Relaxed structures from a DFT study of these cases:
- a large monolayer island on the (110) surface of W (Im-3m); unreconstructed, the step along [1-11] and the step along [001]
- the step along [1-10] on the (110) surface of W (Im-3m); unreconstructed, one layer high
- the step along [1-11] on the (110) surface of W (Im-3m); unreconstructed, one layer high
- the step along [001] on the (110) surface of W (Im-3m); unreconstructed, one layer high

They can include metastable forms, forms that only their symmetry keeps from distorting, and reference structures, such as a clean host or a free molecule. Many lattices were held, and may come from another functional.

A slab (24 W atoms), relaxed in PBEsol:
24
Lattice="4.464 0 0 0 5.2345 0 0 0 27.5" pbc="T T F"
W 1.116 4.595 6.259
W 3.348 0.718 6.801
W 1.116 2.16 7.385
W 3.348 3.538 7.941
W 1.116 5.001 8.715
W 3.348 1.174 9.362
W 1.116 2.614 10.032
W 3.348 4.038 10.71
W 1.116 0.239 11.416
W 3.348 1.667 12.075
W 1.116 3.102 12.745
W 3.348 4.52 13.418
W 1.116 0.715 14.082
W 3.348 2.133 14.755
W 1.116 3.567 15.425
W 3.348 4.995 16.084
W 1.116 1.197 16.79
W 3.348 2.62 17.468
W 1.116 4.06 18.138
W 3.348 0.234 18.785
W 1.116 1.696 19.559
W 3.348 3.075 20.115
W 1.116 4.516 20.699
W 3.348 0.64 21.241

A slab (4 W atoms), relaxed in PBEsol:
4
Lattice="2.7336 0 0 -0.9112 2.5773 0 0 0 18.7" pbc="T T F"
W 0 0 6.071
W 0.911 1.289 8.229
W 0 0 10.471
W 0.911 1.289 12.629

A slab (5 W atoms), relaxed in PBEsol:
5
Lattice="2.7336 0 0 -0.9112 2.5773 0 0 0 20.9" pbc="T T F"
W 0 0 6.061
W 0.911 1.289 8.213
W 0 0 10.45
W 0.911 1.289 12.687
W 0 0 14.839

A slab (6 W atoms), relaxed in PBEsol:
6
Lattice="2.7336 0 0 -0.9112 2.5773 0 0 0 23.2" pbc="T T F"
W 0 0 6.096
W 0.911 1.289 8.246
W 0 0 10.485
W 0.911 1.289 12.715
W 0 0 14.954
W 0.911 1.289 17.104

A slab (7 W atoms), relaxed in PBEsol:
7
Lattice="2.7336 0 0 -0.9112 2.5773 0 0 0 25.4" pbc="T T F"
W 0 0 6.077
W 0.911 1.289 8.23
W 0 0 10.467
W 0.911 1.289 12.7
W 0 0 14.933
W 0.911 1.289 17.17
W 0 0 19.323

A slab (8 W atoms), relaxed in PBEsol:
8
Lattice="2.7336 0 0 -0.9112 2.5773 0 0 0 27.6" pbc="T T F"
W 0 0 6.06
W 0.911 1.289 8.212
W 0 0 10.453
W 0.911 1.289 12.682
W 0 0 14.918
W 0.911 1.289 17.147
W 0 0 19.388
W 0.911 1.289 21.54

A slab (9 W atoms), relaxed in PBEsol:
9
Lattice="2.7336 0 0 -0.9112 2.5773 0 0 0 29.9" pbc="T T F"
W 0 0 6.097
W 0.911 1.289 8.248
W 0 0 10.488
W 0.911 1.289 12.719
W 0 0 14.95
W 0.911 1.289 17.181
W 0 0 19.412
W 0.911 1.289 21.652
W 0 0 23.803

A slab (10 W atoms), relaxed in PBEsol:
10
Lattice="2.7336 0 0 -0.9112 2.5773 0 0 0 32.1" pbc="T T F"
W 0 0 6.078
W 0.911 1.289 8.23
W 0 0 10.469
W 0.911 1.289 12.701
W 0 0 14.936
W 0.911 1.289 17.164
W 0 0 19.399
W 0.911 1.289 21.631
W 0 0 23.87
W 0.911 1.289 26.022

A slab (11 W atoms), relaxed in PBEsol:
11
Lattice="2.7336 0 0 -0.9112 2.5773 0 0 0 34.3" pbc="T T F"
W 0 0 6.064
W 0.911 1.289 8.215
W 0 0 10.454
W 0.911 1.289 12.685
W 0 0 14.92
W 0.911 1.289 17.15
W 0 0 19.38
W 0.911 1.289 21.615
W 0 0 23.846
W 0.911 1.289 26.085
W 0 0 28.236

A slab (12 W atoms), relaxed in PBEsol:
12
Lattice="2.7336 0 0 -0.9112 2.5773 0 0 0 36.6" pbc="T T F"
W 0 0 6.097
W 0.911 1.289 8.249
W 0 0 10.488
W 0.911 1.289 12.719
W 0 0 14.953
W 0.911 1.289 17.183
W 0 0 19.417
W 0.911 1.289 21.647
W 0 0 23.881
W 0.911 1.289 26.112
W 0 0 28.351
W 0.911 1.289 30.503

A slab (17 W atoms), relaxed in PBEsol:
17
Lattice="4.464 0 0 0 5.2345 0 0 0 22.8" pbc="T T F"
W 0 4.353 6.253
W 2.232 0.473 6.808
W 0 1.923 7.394
W 2.232 3.3 7.955
W 0 4.76 8.715
W 2.232 0.937 9.365
W 0 2.372 10.04
W 2.232 3.801 10.708
W 0 0 11.4
W 2.232 1.434 12.092
W 0 2.862 12.76
W 2.232 4.297 13.435
W 0 0.475 14.085
W 2.232 1.935 14.845
W 0 3.312 15.406
W 2.232 4.762 15.992
W 0 0.881 16.547

A slab (40 W atoms), relaxed in PBEsol:
40
Lattice="4.464 0 0 0 8.2008 0 0 0 28.8" pbc="T T F"
W 1.116 3.321 6.243
W 3.348 4.746 6.6
W 1.116 6.272 6.997
W 3.348 7.741 7.371
W 1.116 1.075 7.746
W 3.348 2.532 8.09
W 1.116 4.105 8.609
W 3.348 5.609 9.036
W 1.116 7.139 9.462
W 3.348 0.439 9.872
W 1.116 1.961 10.3
W 3.348 3.478 10.737
W 1.116 5.013 11.199
W 3.348 6.53 11.623
W 1.116 8.058 12.042
W 3.348 1.37 12.46
W 1.116 2.89 12.897
W 3.348 4.399 13.329
W 1.116 5.924 13.761
W 3.348 7.441 14.185
W 1.116 0.76 14.615
W 3.348 2.277 15.039
W 1.116 3.802 15.471
W 3.348 5.311 15.903
W 1.116 6.831 16.34
W 3.348 0.143 16.758
W 1.116 1.67 17.177
W 3.348 3.188 17.601
W 1.116 4.723 18.063
W 3.348 6.24 18.5
W 1.116 7.762 18.928
W 3.348 1.062 19.338
W 1.116 2.591 19.764
W 3.348 4.096 20.191
W 1.116 5.668 20.71
W 3.348 7.126 21.054
W 1.116 0.46 21.429
W 3.348 1.929 21.803
W 1.116 3.455 22.2
W 3.348 4.88 22.557

A slab (29 W atoms), relaxed in PBEsol:
29
Lattice="4.464 0 0 0 8.2008 0 0 0 24" pbc="T T F"
W 0 3.481 6.198
W 2.232 4.902 6.562
W 0 6.429 6.964
W 2.232 7.9 7.331
W 0 1.237 7.707
W 2.232 2.7 8.054
W 0 4.264 8.571
W 2.232 5.767 9.001
W 0 7.299 9.425
W 2.232 0.598 9.836
W 0 2.12 10.261
W 2.232 3.639 10.695
W 0 5.164 11.16
W 2.232 6.679 11.592
W 0 0 12
W 2.232 1.521 12.408
W 0 3.037 12.84
W 2.232 4.561 13.305
W 0 6.081 13.739
W 2.232 7.603 14.164
W 0 0.902 14.575
W 2.232 2.433 14.999
W 0 3.937 15.429
W 2.232 5.5 15.946
W 0 6.963 16.293
W 2.232 0.301 16.669
W 0 1.772 17.036
W 2.232 3.298 17.438
W 0 4.72 17.802

A slab (56 W atoms), relaxed in PBEsol:
56
Lattice="4.464 0 0 0 11.271 0 0 0 29.2" pbc="T T F"
W 1.116 2.682 6.224
W 3.348 4.141 6.458
W 1.116 5.69 6.737
W 3.348 7.177 7.017
W 1.116 8.719 7.334
W 3.348 10.242 7.619
W 1.116 0.537 7.875
W 3.348 2.047 8.114
W 1.116 3.651 8.517
W 3.348 5.189 8.827
W 1.116 6.748 9.142
W 3.348 8.281 9.445
W 1.116 9.829 9.748
W 3.348 0.088 10.039
W 1.116 1.634 10.355
W 3.348 3.182 10.674
W 1.116 4.747 11.027
W 3.348 6.295 11.34
W 1.116 7.853 11.642
W 3.348 9.397 11.948
W 1.116 10.943 12.252
W 3.348 1.214 12.557
W 1.116 2.762 12.874
W 3.348 4.302 13.193
W 1.116 5.854 13.511
W 3.348 7.402 13.822
W 1.116 8.954 14.135
W 3.348 10.498 14.445
W 1.116 0.773 14.755
W 3.348 2.317 15.065
W 1.116 3.869 15.378
W 3.348 5.417 15.689
W 1.116 6.969 16.007
W 3.348 8.509 16.326
W 1.116 10.057 16.643
W 3.348 0.328 16.948
W 1.116 1.874 17.252
W 3.348 3.418 17.558
W 1.116 4.976 17.86
W 3.348 6.524 18.173
W 1.116 8.089 18.526
W 3.348 9.637 18.845
W 1.116 11.183 19.161
W 3.348 1.442 19.452
W 1.116 2.99 19.755
W 3.348 4.523 20.058
W 1.116 6.082 20.373
W 3.348 7.62 20.683
W 1.116 9.224 21.086
W 3.348 10.734 21.325
W 1.116 1.029 21.581
W 3.348 2.552 21.866
W 1.116 4.094 22.183
W 3.348 5.581 22.463
W 1.116 7.13 22.742
W 3.348 8.589 22.976

A slab (41 W atoms), relaxed in PBEsol:
41
Lattice="4.464 0 0 0 11.271 0 0 0 24.5" pbc="T T F"
W 0 3.015 6.226
W 2.232 4.478 6.449
W 0 6.027 6.737
W 2.232 7.513 7.013
W 0 9.06 7.335
W 2.232 10.581 7.617
W 0 0.869 7.871
W 2.232 2.381 8.103
W 0 3.986 8.512
W 2.232 5.524 8.818
W 0 7.091 9.141
W 2.232 8.623 9.443
W 0 10.17 9.749
W 2.232 0.428 10.039
W 0 1.974 10.349
W 2.232 3.524 10.673
W 0 5.088 11.018
W 2.232 6.634 11.331
W 0 8.185 11.639
W 2.232 9.728 11.951
W 0 0 12.25
W 2.232 1.543 12.549
W 0 3.086 12.861
W 2.232 4.637 13.169
W 0 6.183 13.482
W 2.232 7.747 13.827
W 0 9.297 14.151
W 2.232 10.843 14.461
W 0 1.101 14.751
W 2.232 2.648 15.057
W 0 4.18 15.359
W 2.232 5.747 15.682
W 0 7.285 15.988
W 2.232 8.889 16.397
W 0 10.402 16.629
W 2.232 0.69 16.883
W 0 2.211 17.165
W 2.232 3.758 17.487
W 0 5.244 17.763
W 2.232 6.793 18.051
W 0 8.256 18.274

A slab (73 W atoms), relaxed in PBEsol:
73
Lattice="4.464 0 0 0 14.3785 0 0 0 29.6" pbc="T T F"
W 0 1.544 6.201
W 2.232 3.024 6.36
W 0 4.573 6.577
W 2.232 6.078 6.792
W 0 7.617 7.04
W 2.232 9.142 7.279
W 0 10.71 7.525
W 2.232 12.265 7.739
W 0 13.842 7.928
W 2.232 0.986 8.091
W 0 2.602 8.444
W 2.232 4.153 8.684
W 0 5.727 8.94
W 2.232 7.273 9.177
W 0 8.838 9.414
W 2.232 10.387 9.645
W 0 11.942 9.879
W 2.232 13.49 10.107
W 0 0.667 10.358
W 2.232 2.229 10.622
W 0 3.805 10.904
W 2.232 5.364 11.151
W 0 6.931 11.386
W 2.232 8.49 11.626
W 0 10.053 11.861
W 2.232 11.612 12.097
W 0 13.167 12.341
W 2.232 0.343 12.581
W 0 1.899 12.836
W 2.232 3.452 13.09
W 0 5.012 13.335
W 2.232 6.574 13.575
W 0 8.139 13.82
W 2.232 9.701 14.062
W 0 11.267 14.306
W 2.232 12.824 14.552
W 0 0 14.8
W 2.232 1.555 15.048
W 0 3.111 15.294
W 2.232 4.677 15.538
W 0 6.24 15.78
W 2.232 7.805 16.025
W 0 9.366 16.265
W 2.232 10.926 16.51
W 0 12.48 16.764
W 2.232 14.035 17.019
W 0 1.211 17.259
W 2.232 2.767 17.503
W 0 4.325 17.739
W 2.232 5.888 17.974
W 0 7.448 18.214
W 2.232 9.015 18.449
W 0 10.573 18.696
W 2.232 12.149 18.978
W 0 13.712 19.242
W 2.232 0.888 19.493
W 0 2.436 19.721
W 2.232 3.991 19.955
W 0 5.541 20.186
W 2.232 7.105 20.423
W 0 8.651 20.66
W 2.232 10.226 20.916
W 0 11.776 21.156
W 2.232 13.393 21.509
W 0 0.536 21.672
W 2.232 2.114 21.861
W 0 3.669 22.075
W 2.232 5.236 22.321
W 0 6.762 22.56
W 2.232 8.301 22.808
W 0 9.806 23.023
W 2.232 11.355 23.24
W 0 12.834 23.399

A slab (52 W atoms), relaxed in PBEsol:
52
Lattice="4.464 0 0 0 14.3785 0 0 0 24.5" pbc="T T F"
W 1.116 3.545 6.225
W 3.348 5.026 6.377
W 1.116 6.576 6.595
W 3.348 8.078 6.813
W 1.116 9.62 7.064
W 3.348 11.142 7.307
W 1.116 12.707 7.556
W 3.348 14.259 7.767
W 1.116 1.463 7.954
W 3.348 2.985 8.112
W 1.116 4.603 8.463
W 3.348 6.158 8.701
W 1.116 7.735 8.96
W 3.348 9.284 9.204
W 1.116 10.843 9.446
W 3.348 12.39 9.68
W 1.116 13.941 9.912
W 3.348 1.108 10.135
W 1.116 2.665 10.379
W 3.348 4.227 10.635
W 1.116 5.804 10.919
W 3.348 7.363 11.166
W 1.116 8.929 11.406
W 3.348 10.484 11.658
W 1.116 12.045 11.904
W 3.348 13.6 12.132
W 1.116 0.778 12.368
W 3.348 2.334 12.596
W 1.116 3.895 12.842
W 3.348 5.449 13.094
W 1.116 7.015 13.334
W 3.348 8.575 13.581
W 1.116 10.152 13.865
W 3.348 11.713 14.121
W 1.116 13.27 14.365
W 3.348 0.438 14.588
W 1.116 1.988 14.82
W 3.348 3.535 15.054
W 1.116 5.094 15.296
W 3.348 6.643 15.54
W 1.116 8.221 15.799
W 3.348 9.775 16.037
W 1.116 11.394 16.388
W 3.348 12.916 16.546
W 1.116 0.119 16.733
W 3.348 1.672 16.944
W 1.116 3.237 17.193
W 3.348 4.759 17.436
W 1.116 6.301 17.687
W 3.348 7.803 17.905
W 1.116 9.352 18.123
W 3.348 10.834 18.275

A slab (20 W atoms), relaxed in PBEsol:
20
Lattice="2.7336 0 0 0.9112 6.8188 0 0 0 28" pbc="T T F"
W 3.122 4.183 6.166
W 1.32 6.576 6.917
W 1.39 2.176 7.631
W 2.283 4.62 8.518
W 2.301 0.243 9.348
W 0.484 2.671 10.189
W 1.367 5.113 11.06
W 1.368 0.736 11.893
W 2.274 3.164 12.738
W 3.191 5.604 13.577
W 0.454 1.215 14.423
W 1.371 3.654 15.262
W 2.277 6.083 16.107
W 2.278 1.705 16.94
W 3.161 4.147 17.811
W 1.344 6.576 18.652
W 1.362 2.199 19.482
W 2.254 4.642 20.369
W 2.325 0.243 21.083
W 0.523 2.636 21.834

A slab (15 W atoms), relaxed in PBEsol:
15
Lattice="2.7336 0 0 0.9112 6.8188 0 0 0 23.8" pbc="T T F"
W 1.748 3.46 6.174
W 2.682 5.846 6.928
W 2.755 1.45 7.635
W 0.911 3.894 8.528
W 1.837 6.339 9.36
W 1.841 1.946 10.203
W 2.73 4.388 11.069
W 0 0 11.9
W 0.915 2.431 12.731
W 1.804 4.873 13.597
W 1.808 0.48 14.44
W 2.734 2.925 15.272
W 0.89 5.369 16.165
W 0.962 0.973 16.872
W 1.897 3.359 17.626

A slab (28 W atoms), relaxed in PBEsol:
28
Lattice="2.7336 0 0 -0.9112 9.2925 0 0 0 28.7" pbc="T T F"
W 0.394 3.475 6.178
W 1.311 5.909 6.707
W -0.454 8.386 7.297
W 1.376 1.584 7.803
W 2.278 4.11 8.484
W 0.447 6.615 9.091
W 1.388 9.118 9.696
W 0.473 2.313 10.309
W 1.361 4.825 10.967
W -0.464 7.335 11.569
W 1.37 0.54 12.182
W 2.273 3.035 12.799
W 0.457 5.541 13.427
W 1.366 8.043 14.041
W 0.456 1.25 14.659
W 1.365 3.752 15.273
W -0.451 6.257 15.901
W 0.453 8.752 16.518
W 2.286 1.958 17.131
W 0.462 4.467 17.733
W 1.349 6.979 18.391
W 0.435 0.175 19.004
W 1.376 2.678 19.609
W -0.456 5.183 20.216
W 0.447 7.708 20.897
W 2.277 0.906 21.403
W 0.512 3.383 21.993
W 1.428 5.818 22.522

A slab (20 W atoms), relaxed in PBEsol:
20
Lattice="2.7336 0 0 -0.9112 9.2925 0 0 0 23.8" pbc="T T F"
W 2.219 4.194 6.204
W 0.398 6.628 6.73
W 1.371 9.102 7.32
W 0.469 2.298 7.824
W 1.368 4.827 8.511
W -0.467 7.334 9.117
W 1.389 0.544 9.723
W 2.295 3.031 10.333
W 0.454 5.542 10.993
W 1.357 8.044 11.594
W 0.466 1.248 12.206
W 1.368 3.751 12.807
W -0.472 6.262 13.467
W 0.433 8.748 14.077
W 2.289 1.959 14.683
W 0.454 4.465 15.289
W 1.354 6.995 15.976
W 0.451 0.19 16.48
W 1.424 2.664 17.07
W -0.397 5.099 17.596

A slab (36 W atoms), relaxed in PBEsol:
36
Lattice="2.7336 0 0 0 11.8105 0 0 0 29" pbc="T T F"
W 0.389 3.052 6.156
W 1.326 5.519 6.562
W 2.284 8 7.015
W 0.451 10.525 7.502
W 1.383 1.24 7.87
W 2.282 3.797 8.425
W 0.449 6.335 8.911
W 1.373 8.863 9.382
W 2.305 11.388 9.851
W 0.479 2.093 10.339
W 1.365 4.637 10.868
W 2.275 7.177 11.345
W 0.457 9.708 11.818
W 1.374 0.423 12.301
W 2.275 2.945 12.791
W 0.46 5.482 13.281
W 1.369 8.016 13.774
W 2.277 10.548 14.255
W 0.456 1.262 14.745
W 1.365 3.794 15.226
W 2.273 6.329 15.719
W 0.458 8.865 16.209
W 1.36 11.388 16.699
W 2.277 2.103 17.182
W 0.458 4.634 17.655
W 1.369 7.174 18.132
W 2.255 9.718 18.661
W 0.429 0.423 19.149
W 1.361 2.947 19.618
W 2.285 5.475 20.089
W 0.451 8.014 20.575
W 1.351 10.57 21.13
W 2.283 1.285 21.498
W 0.45 3.811 21.985
W 1.408 6.291 22.438
W 2.345 8.759 22.844

A slab (26 W atoms), relaxed in PBEsol:
26
Lattice="2.7336 0 0 0 11.8105 0 0 0 24.2" pbc="T T F"
W 2.204 3.892 6.192
W 0.419 6.36 6.6
W 1.376 8.84 7.058
W 2.275 11.367 7.544
W 0.475 2.08 7.905
W 1.369 4.641 8.457
W 2.268 7.184 8.948
W 0.457 9.713 9.423
W 1.39 0.425 9.892
W 2.296 2.938 10.373
W 0.45 5.481 10.901
W 1.368 8.022 11.385
W 2.275 10.548 11.861
W 0.459 1.262 12.339
W 1.365 3.789 12.815
W 2.284 6.33 13.299
W 0.437 8.873 13.827
W 1.344 11.386 14.308
W 2.277 2.098 14.777
W 0.465 4.627 15.252
W 1.365 7.169 15.743
W 2.258 9.73 16.295
W 0.459 0.444 16.656
W 1.358 2.97 17.142
W 2.314 5.45 17.6
W 0.529 7.918 18.008

A slab (44 W atoms), relaxed in PBEsol:
44
Lattice="2.7336 0 0 0.9112 14.3496 0 0 0 29.2" pbc="T T F"
W 0.379 2.777 6.158
W 1.315 5.254 6.482
W 2.291 7.754 6.86
W 3.189 10.272 7.25
W 1.369 12.82 7.64
W 1.387 1.011 7.927
W 2.28 3.589 8.401
W 0.448 6.141 8.803
W 1.368 8.69 9.197
W 2.283 11.227 9.577
W 3.219 13.768 9.962
W 0.477 1.95 10.368
W 1.362 4.511 10.818
W 2.274 7.063 11.207
W 3.193 9.612 11.601
W 1.368 12.157 11.987
W 1.374 0.348 12.387
W 2.273 2.884 12.793
W 0.46 5.435 13.2
W 1.37 7.985 13.596
W 2.281 10.537 14.001
W 3.189 13.08 14.396
W 0.456 1.269 14.804
W 1.364 3.812 15.199
W 2.275 6.364 15.604
W 3.185 8.914 16
W 1.372 11.466 16.407
W 2.271 14.002 16.813
W 2.277 2.192 17.213
W 0.452 4.738 17.599
W 1.371 7.287 17.993
W 2.283 9.838 18.382
W 3.167 12.399 18.832
W 0.426 0.581 19.238
W 1.361 3.123 19.623
W 2.276 5.66 20.003
W 3.197 8.209 20.397
W 1.364 10.761 20.799
W 2.258 13.338 21.273
W 2.276 1.53 21.56
W 0.456 4.078 21.95
W 1.354 6.596 22.34
W 2.33 9.096 22.718
W 3.266 11.572 23.042

A slab (32 W atoms), relaxed in PBEsol:
32
Lattice="2.7336 0 0 0.9112 14.3496 0 0 0 24.4" pbc="T T F"
W 2.198 3.701 6.162
W 0.399 6.18 6.483
W 1.384 8.677 6.867
W 2.284 11.196 7.263
W 3.193 13.745 7.656
W 0.472 1.938 7.932
W 1.365 4.516 8.401
W 2.267 7.069 8.802
W 3.188 9.622 9.206
W 1.37 12.157 9.59
W 1.393 0.346 9.975
W 2.293 2.874 10.372
W 0.447 5.436 10.815
W 1.362 7.988 11.209
W 2.288 10.54 11.612
W 3.187 13.08 12.003
W 0.458 1.269 12.397
W 1.357 3.81 12.788
W 2.283 6.362 13.191
W 3.197 8.914 13.585
W 1.352 11.476 14.028
W 2.252 14.004 14.425
W 2.275 2.192 14.81
W 0.457 4.727 15.194
W 1.377 7.28 15.598
W 2.28 9.834 15.999
W 3.173 12.412 16.468
W 0.452 0.604 16.744
W 1.36 3.154 17.137
W 2.261 5.673 17.533
W 3.246 8.17 17.917
W 1.447 10.648 18.238

A slab (16 W atoms), relaxed in PBEsol:
16
Lattice="3.1565 0 0 1.5782 4.9909 0 0 0 27" pbc="T T F"
W 0.789 0.057 6.217
W 2.367 1.956 7.016
W 3.946 3.977 7.997
W 0.789 1.006 9.025
W 2.367 3.008 10.003
W 2.367 0.003 11.006
W 0.789 1.996 12.005
W 2.367 3.994 12.999
W 2.367 0.997 14.001
W 3.946 2.995 14.995
W 2.367 4.988 15.994
W 2.367 1.982 16.997
W 3.946 3.985 17.975
W 0.789 1.014 19.003
W 2.367 3.035 19.984
W 3.946 4.934 20.783

A slab (12 W atoms), relaxed in PBEsol:
12
Lattice="3.1565 0 0 1.5782 4.9909 0 0 0 23" pbc="T T F"
W 3.946 4.047 6.204
W 0.789 0.956 7.009
W 2.367 2.98 7.994
W 2.367 0.008 9.016
W 0.789 2.01 10.002
W 2.367 3.998 11.001
W 2.367 0.993 11.999
W 3.946 2.981 12.998
W 2.367 4.983 13.984
W 2.367 2.011 15.006
W 3.946 4.034 15.991
W 0.789 0.944 16.796

A slab (24 W atoms), relaxed in PBEsol:
24
Lattice="3.1565 0 0 0 7.0581 0 0 0 28.2" pbc="T T F"
W 2.367 3.951 6.183
W 0.789 5.959 6.751
W 2.367 1.018 7.393
W 0.789 3.164 8.083
W 2.367 5.311 8.828
W 0.789 0.371 9.492
W 2.367 2.485 10.223
W 0.789 4.594 10.93
W 2.367 6.713 11.624
W 0.789 1.761 12.334
W 2.367 3.884 13.04
W 0.789 6.001 13.747
W 2.367 1.057 14.453
W 0.789 3.174 15.16
W 2.367 5.297 15.866
W 0.789 0.345 16.576
W 2.367 2.464 17.27
W 0.789 4.573 17.977
W 2.367 6.687 18.708
W 0.789 1.747 19.372
W 2.367 3.894 20.117
W 0.789 6.04 20.807
W 2.367 1.1 21.449
W 0.789 3.107 22.017

A slab (17 W atoms), relaxed in PBEsol:
17
Lattice="3.1565 0 0 0 7.0581 0 0 0 23.3" pbc="T T F"
W 0 4.307 6.205
W 1.578 6.311 6.771
W 0 1.368 7.423
W 1.578 3.517 8.104
W 0 5.662 8.85
W 1.578 0.72 9.515
W 0 2.836 10.244
W 1.578 4.949 10.953
W 0 0 11.65
W 1.578 2.11 12.347
W 0 4.222 13.056
W 1.578 6.338 13.785
W 0 1.397 14.45
W 1.578 3.542 15.196
W 0 5.69 15.877
W 1.578 0.747 16.529
W 0 2.751 17.095

A slab (40 W atoms), relaxed in PBEsol:
40
Lattice="3.1565 0 0 0 11.3809 0 0 0 29.1" pbc="T T F"
W 2.367 2.96 6.21
W 0.789 5.018 6.543
W 2.367 7.207 6.964
W 0.789 9.411 7.395
W 2.367 0.214 7.759
W 0.789 2.393 8.196
W 2.367 4.613 8.679
W 0.789 6.801 9.078
W 2.367 8.994 9.506
W 0.789 11.175 9.931
W 2.367 1.983 10.398
W 0.789 4.165 10.846
W 2.367 6.359 11.277
W 0.789 8.544 11.702
W 2.367 10.728 12.131
W 0.789 1.526 12.58
W 2.367 3.723 13.019
W 0.789 5.913 13.457
W 2.367 8.104 13.891
W 0.789 10.289 14.33
W 2.367 1.092 14.77
W 0.789 3.277 15.209
W 2.367 5.468 15.643
W 0.789 7.658 16.081
W 2.367 9.854 16.52
W 0.789 0.652 16.969
W 2.367 2.836 17.398
W 0.789 5.022 17.823
W 2.367 7.216 18.254
W 0.789 9.398 18.702
W 2.367 0.206 19.169
W 0.789 2.387 19.594
W 2.367 4.58 20.022
W 0.789 6.768 20.421
W 2.367 8.988 20.904
W 0.789 11.167 21.341
W 2.367 1.97 21.705
W 0.789 4.174 22.136
W 2.367 6.363 22.557
W 0.789 8.42 22.89

A slab (29 W atoms), relaxed in PBEsol:
29
Lattice="3.1565 0 0 0 11.3809 0 0 0 24.3" pbc="T T F"
W 0 3.6 6.215
W 1.578 5.669 6.559
W 0 7.861 6.97
W 1.578 10.063 7.406
W 0 0.864 7.767
W 1.578 3.042 8.197
W 0 5.263 8.681
W 1.578 7.455 9.086
W 0 9.646 9.517
W 1.578 0.445 9.94
W 0 2.632 10.403
W 1.578 4.816 10.848
W 0 7.01 11.278
W 1.578 9.205 11.712
W 0 0 12.15
W 1.578 2.176 12.588
W 0 4.371 13.022
W 1.578 6.565 13.452
W 0 8.749 13.897
W 1.578 10.936 14.36
W 0 1.735 14.783
W 1.578 3.926 15.214
W 0 6.118 15.619
W 1.578 8.339 16.103
W 0 10.517 16.533
W 1.578 1.318 16.894
W 0 3.52 17.33
W 1.578 5.712 17.741
W 0 7.78 18.085

A slab (48 W atoms), relaxed in PBEsol:
48
Lattice="3.1565 0 0 1.5782 13.5766 0 0 0 29.2" pbc="T T F"
W 2.367 2.689 6.172
W 0.789 4.751 6.432
W 2.367 6.957 6.801
W 3.946 9.169 7.148
W 2.367 11.362 7.498
W 3.946 13.558 7.809
W 0.789 2.186 8.172
W 2.367 4.419 8.581
W 0.789 6.617 8.919
W 2.367 8.824 9.275
W 3.946 11.021 9.628
W 2.367 13.223 9.987
W 2.367 1.846 10.385
W 0.789 4.041 10.764
W 2.367 6.248 11.127
W 3.946 8.449 11.484
W 2.367 10.651 11.845
W 3.946 12.846 12.2
W 0.789 1.462 12.583
W 2.367 3.668 12.952
W 0.789 5.871 13.318
W 2.367 8.076 13.681
W 3.946 10.28 14.045
W 2.367 12.48 14.415
W 2.367 1.097 14.785
W 0.789 3.297 15.155
W 2.367 5.501 15.519
W 3.946 7.706 15.882
W 2.367 9.909 16.248
W 3.946 12.115 16.617
W 0.789 0.731 17
W 2.367 2.926 17.355
W 0.789 5.127 17.716
W 2.367 7.328 18.073
W 3.946 9.536 18.436
W 2.367 11.731 18.815
W 2.367 0.354 19.213
W 0.789 2.555 19.572
W 2.367 4.753 19.925
W 3.946 6.959 20.281
W 2.367 9.158 20.619
W 3.946 11.391 21.028
W 0.789 0.018 21.391
W 2.367 2.215 21.702
W 0.789 4.407 22.052
W 2.367 6.619 22.399
W 3.946 8.825 22.768
W 2.367 10.887 23.028

A slab (35 W atoms), relaxed in PBEsol:
35
Lattice="3.1565 0 0 1.5782 13.5766 0 0 0 24.5" pbc="T T F"
W 3.156 3.413 6.208
W 1.578 5.482 6.469
W 3.156 7.691 6.838
W 1.578 9.906 7.183
W 3.156 12.099 7.533
W 3.156 0.716 7.845
W 1.578 2.917 8.206
W 3.156 5.15 8.614
W 1.578 7.351 8.951
W 3.156 9.561 9.311
W 1.578 11.758 9.668
W 1.578 0.378 10.026
W 3.156 2.575 10.424
W 1.578 4.772 10.796
W 3.156 6.981 11.156
W 1.578 9.183 11.514
W 3.156 11.39 11.88
W 0 0 12.25
W 1.578 2.186 12.62
W 3.156 4.394 12.986
W 1.578 6.595 13.344
W 3.156 8.804 13.704
W 1.578 11.001 14.076
W 3.156 13.198 14.474
W 3.156 1.819 14.832
W 1.578 4.016 15.189
W 3.156 6.226 15.549
W 1.578 8.426 15.886
W 3.156 10.659 16.294
W 1.578 12.86 16.655
W 1.578 1.478 16.967
W 3.156 3.67 17.317
W 1.578 5.886 17.662
W 3.156 8.094 18.031
W 1.578 10.164 18.292
